Relaxed surfaces of RhCr2O6 (P42/mnm)

Miller indices refer to the conventional cell with roughly a = 4.5 Å, c = 8.9 Å. A slab's termination, or an adsorbate's site, needn't be the most stable one. Unless it was free, the lattice is the bulk crystal's, which may come from another functional.

A (110) slab (16 Cr, 48 O and 8 Rh atoms, net moment 24 μB), relaxed in r2SCAN:
72
Lattice="6.2788 0 0 0 8.8937 0 0 0 26.264" pbc="T T F"
O 0 2.882 7.187
O 0 6.012 7.187
O 0 0 7.254
Cr 0 1.502 8.231
Cr 0 7.391 8.231
O 1.925 1.555 8.325
O 4.354 1.555 8.325
O 1.925 7.338 8.325
O 4.354 7.338 8.325
Rh 0 4.447 8.385
O 1.968 4.447 8.369
O 4.311 4.447 8.369
Rh 3.139 0 8.475
Cr 3.139 2.972 8.608
Cr 3.139 5.921 8.608
O 0 0 9.573
O 0 2.888 9.624
O 0 6.006 9.624
O 3.139 0 10.367
O 3.139 2.931 10.358
O 3.139 5.962 10.358
Rh 0 0 11.483
O 1.255 1.52 11.538
O 5.024 1.52 11.538
Cr 0 2.964 11.497
O 1.192 4.447 11.537
O 5.086 4.447 11.537
Cr 0 5.93 11.497
O 1.255 7.373 11.538
O 5.024 7.373 11.538
Cr 3.139 1.465 11.624
Rh 3.139 4.447 11.621
Cr 3.139 7.428 11.624
O 3.139 0 12.792
O 3.139 2.914 12.854
O 3.139 5.98 12.854
O 0 2.914 13.41
O 0 5.98 13.41
O 0 0 13.472
Cr 0 1.465 14.64
Rh 0 4.447 14.643
Cr 0 7.428 14.64
O 1.884 1.52 14.726
O 4.394 1.52 14.726
O 1.947 4.447 14.727
O 4.332 4.447 14.727
O 1.884 7.373 14.726
O 4.394 7.373 14.726
Rh 3.139 0 14.781
Cr 3.139 2.964 14.767
Cr 3.139 5.93 14.767
O 0 0 15.897
O 0 2.931 15.906
O 0 5.962 15.906
O 3.139 2.888 16.64
O 3.139 6.006 16.64
O 3.139 0 16.692
Cr 0 2.972 17.656
Cr 0 5.921 17.656
Rh 0 0 17.789
O 1.215 1.555 17.939
O 5.064 1.555 17.939
O 1.172 4.447 17.895
Rh 3.139 4.447 17.879
O 5.107 4.447 17.895
O 1.215 7.338 17.939
O 5.064 7.338 17.939
Cr 3.139 1.502 18.033
Cr 3.139 7.391 18.033
O 3.139 0 19.01
O 3.139 2.882 19.077
O 3.139 6.012 19.077

A (101) slab (12 Cr, 36 O and 6 Rh atoms, net moment 18 μB), relaxed in r2SCAN:
54
Lattice="4.4398 0 0 0 9.9403 0 0 0 25.2323" pbc="T T F"
O 0.41 4.557 6.691
O 1.81 9.527 6.691
O 3.453 2.005 7.15
O 3.206 6.975 7.15
Cr 4.331 3.336 7.62
Cr 2.329 8.306 7.62
Rh 2.278 1.048 8.55
O 1.238 2.764 8.555
Rh 4.382 6.018 8.55
O 0.982 7.735 8.555
O 3.376 4.319 8.704
O 3.284 9.289 8.704
O 0.931 0.375 9.857
O 1.289 5.345 9.857
O 3.115 2.022 10.034
Cr 2.141 3.672 10.039
O 3.544 6.992 10.034
Cr 0.079 8.642 10.039
O 0.878 3.011 11.165
O 1.342 7.981 11.165
Cr 0.011 1.322 11.277
Cr 2.209 6.292 11.277
O 3.067 4.611 11.373
O 3.593 9.582 11.373
O 1.316 0.78 12.534
O 0.904 5.75 12.534
Rh 0 3.991 12.616
Rh 2.22 8.961 12.616
O 3.536 2.232 12.698
O 3.124 7.202 12.698
O 1.373 3.371 13.86
O 0.847 8.341 13.86
Cr 2.231 1.69 13.955
Cr 4.429 6.66 13.955
O 3.098 0.001 14.068
O 3.562 4.971 14.068
O 0.896 0.991 15.199
Cr 2.299 4.311 15.193
O 1.324 5.961 15.199
Cr 4.361 9.281 15.193
O 3.151 2.637 15.376
O 3.509 7.607 15.376
O 1.064 3.663 16.528
O 1.156 8.633 16.528
O 3.458 0.248 16.677
Rh 0.058 1.964 16.682
O 3.201 5.218 16.677
Rh 2.162 6.935 16.682
Cr 0.109 4.646 17.612
Cr 2.111 9.616 17.612
O 1.233 1.008 18.082
O 0.987 5.978 18.082
O 4.03 3.425 18.542
O 2.63 8.395 18.542

A (211) slab (24 Cr, 72 O and 12 Rh atoms, net moment 36 μB), relaxed in r2SCAN:
108
Lattice="9.9277 0 0 -3.9711 9.1126 0 0 0 27.0138" pbc="T T F"
O 4.642 7.951 6.823
O 1.164 2.553 7.532
O 3.075 4.845 7.676
O 5.384 3.498 7.841
Cr 2.189 3.599 8.309
Cr 5.01 8.353 8.293
O -3.172 8.362 8.405
O 5.409 0.732 8.526
Rh 4.917 5.221 8.52
O 8.446 0.747 8.688
Rh 1.996 0.874 8.658
O 3.284 2.328 8.764
O 6.834 5.509 9.08
O 1.334 7.159 9.176
O -0.834 8.497 9.206
Cr 5.152 2.473 9.273
O 4.501 7.098 9.324
Cr -2.034 7.079 9.44
O 1.405 4.126 9.75
Cr 1.106 8.747 9.764
O 6.839 2.704 9.857
O -0.855 5.716 9.934
O 4.599 4.151 10.098
Cr 7.896 4.25 10.104
O 1.301 1.255 10.408
O 2.802 8.813 10.537
Rh 7.972 1.274 10.576
O -0.793 2.911 10.562
Rh 0.985 5.904 10.623
O 4.605 1.256 10.714
O -2.602 7.513 11.056
O 2.831 5.991 11.205
Cr 0.978 2.968 11.286
Cr 3.95 7.5 11.305
O 5.167 8.963 11.277
O 0.564 7.639 11.405
O 7.334 4.562 11.742
O 2.787 3.115 11.787
Cr 0.978 0.096 11.912
Cr 3.978 4.619 11.869
O 5.109 6.153 11.905
O 0.573 4.625 12.092
O 7.37 1.711 12.389
O 2.768 0.157 12.48
Rh 3.982 1.706 12.497
O 5.171 3.283 12.542
Rh 6.942 6.308 12.568
O 0.584 1.765 12.679
O 3.398 7.944 12.988
O 5.173 0.32 13.235
Cr 6.935 3.365 13.215
O -1.141 6.431 13.166
Cr 0.006 7.94 13.158
O -3.402 8.056 13.384
O 3.402 4.95 13.63
Cr 6.964 0.529 13.799
O -1.202 3.574 13.779
O 1.141 6.576 13.848
Cr -0.006 5.067 13.856
O 6.53 5.062 14.025
O 3.387 2.129 14.335
Rh 2.986 6.698 14.445
O 8.728 0.611 14.472
Rh -0.01 2.188 14.517
O 1.203 3.737 14.534
O 6.529 2.183 14.624
O -0.573 8.381 14.922
Cr 2.993 3.798 15.102
O 4.818 6.854 15.108
Cr 5.95 8.387 15.145
O 1.184 0.778 15.227
O 2.594 8.445 15.272
O -0.564 5.368 15.609
Cr 2.994 0.926 15.728
O 4.761 4.044 15.736
Cr 5.978 5.506 15.709
O -2.831 7.015 15.809
O 2.602 5.493 15.958
O -0.634 2.637 16.3
Rh 5.926 2.62 16.438
Rh -0.985 7.102 16.391
O 4.764 0.982 16.452
O 7.126 4.193 16.477
O 2.67 2.639 16.606
Cr 2.032 8.757 16.91
O 5.329 8.855 16.916
O 0.855 7.291 17.08
O 7.059 1.189 17.157
Cr -1.106 4.259 17.25
O -1.405 8.881 17.264
Cr 2.034 5.927 17.573
Cr 8.747 1.421 17.74
O 5.426 5.909 17.69
O 0.834 4.509 17.808
O -1.334 5.847 17.837
O 3.094 7.497 17.934
O 0.687 1.566 18.25
O 5.453 3.147 18.326
Rh 1.975 3.019 18.356
O 8.49 3.162 18.487
Rh 5.011 7.785 18.494
O 3.172 4.644 18.609
Cr 1.782 0.294 18.705
Cr 4.918 4.653 18.721
O 8.515 0.395 19.173
O -3.075 8.162 19.338
O 2.807 1.34 19.482
O 5.286 5.055 20.191

A (210) slab (24 Cr, 72 O and 12 Rh atoms, net moment 36 μB), relaxed in r2SCAN with the first 48 atoms held:
108
Lattice="8.8937 0 0 0 9.9277 0 0 0 26.8453" pbc="T T F"
O 1.525 2.782 11.141
O 7.369 2.782 11.141
O 4.447 2.837 11.159
O 2.922 7.346 11.341
O 5.972 7.346 11.341
O 0 7.327 11.396
Rh 0 3.971 11.537
Cr 2.972 3.971 11.537
Cr 5.922 3.971 11.537
O 0 0.615 11.679
O 2.922 0.597 11.733
O 5.972 0.597 11.733
O 4.447 5.105 11.915
O 1.525 5.16 11.933
O 7.369 5.16 11.933
Cr 1.475 6.949 12.53
Rh 4.447 6.949 12.53
Cr 7.418 6.949 12.53
O 1.525 8.739 13.127
O 7.369 8.739 13.127
O 4.447 8.794 13.145
O 2.922 3.375 13.327
O 5.972 3.375 13.327
O 0 3.356 13.381
Rh 0 0 13.523
Cr 2.972 0 13.523
Cr 5.922 0 13.523
O 0 6.571 13.664
O 2.922 6.553 13.719
O 5.972 6.553 13.719
O 4.447 1.134 13.901
O 1.525 1.189 13.919
O 7.369 1.189 13.919
Cr 1.475 2.978 14.516
Rh 4.447 2.978 14.516
Cr 7.418 2.978 14.516
O 1.525 4.768 15.112
O 4.447 4.822 15.13
O 7.369 4.768 15.112
O 2.922 9.331 15.313
O 5.972 9.331 15.313
O 0 9.313 15.367
Rh 0 5.957 15.508
Cr 2.972 5.957 15.508
Cr 5.922 5.957 15.508
O 0 2.6 15.65
O 2.922 2.582 15.704
O 5.972 2.582 15.704
O 1.649 1.064 6.974
O 7.245 1.064 6.974
O 4.447 0.931 7.143
O 2.874 5.403 7.434
O 6.02 5.403 7.434
O 0 5.316 7.492
Rh 0 2.063 7.576
Cr 3 1.855 7.679
Cr 5.894 1.855 7.679
O 4.447 3.154 7.743
O 1.582 3.213 7.884
O 7.312 3.213 7.884
Cr 1.505 4.998 8.406
Cr 7.389 4.998 8.406
Rh 4.447 4.971 8.535
O 1.546 6.833 9.073
O 4.447 6.847 9.134
O 7.347 6.833 9.073
O 0 1.359 9.355
O 2.935 1.39 9.357
O 5.959 1.39 9.357
Rh 0 7.936 9.593
O 0 4.608 9.707
O 2.898 4.576 9.728
O 5.995 4.576 9.728
Cr 2.968 7.897 9.678
Cr 5.925 7.897 9.678
O 4.447 9.086 9.845
O 1.558 9.139 9.868
O 7.336 9.139 9.868
Cr 1.464 1.003 10.562
Rh 4.447 0.987 10.567
Cr 7.43 1.003 10.562
O 1.519 7.139 15.898
O 4.447 7.078 15.897
O 7.375 7.139 15.898
Rh 4.447 8.918 16.492
Cr 1.494 8.843 16.606
Cr 7.399 8.843 16.606
O 1.555 0.781 17.182
O 4.447 0.842 17.193
O 7.339 0.781 17.182
O 2.86 5.329 17.264
O 6.034 5.329 17.264
Cr 2.986 2 17.373
Cr 5.908 2 17.373
O 0 5.408 17.398
Rh 0 1.94 17.454
O 0 8.572 17.562
O 2.868 8.552 17.632
O 6.026 8.552 17.632
O 1.549 3.049 18.097
O 7.344 3.049 18.097
O 4.447 3.075 18.092
Rh 4.447 5.01 18.407
Cr 1.455 4.773 18.552
Cr 7.439 4.773 18.552
O 0 4.724 19.593
O 2.8 4.978 19.57
O 6.094 4.978 19.57
